Relaxed crystal structures

LaMnPN (P4/nmm), relaxed in r2SCAN:
{"group": "P4/nmm", "origin": 2, "cell": {"a": 4.133, "c": 8.932}, "sites": [["La", "2c", 0.25, 0.25, 0.1334], ["Mn", "2b", 0.75, 0.25, 0.5], ["P", "2c", 0.25, 0.25, 0.6349], ["N", "2a", 0.75, 0.25, 0]]}

Mn2Pt5Zn (P4/mmm), relaxed in r2SCAN:
{"group": "P4/mmm", "cell": {"a": 3.955, "c": 7.543}, "sites": [["Mn", "1a", 0, 0, 0], ["Mn", "1b", 0, 0, 0.5], ["Pt", "1c", 0.5, 0.5, 0], ["Pt", "4i", 0, 0.5, 0.2599], ["Zn", "1d", 0.5, 0.5, 0.5]]}
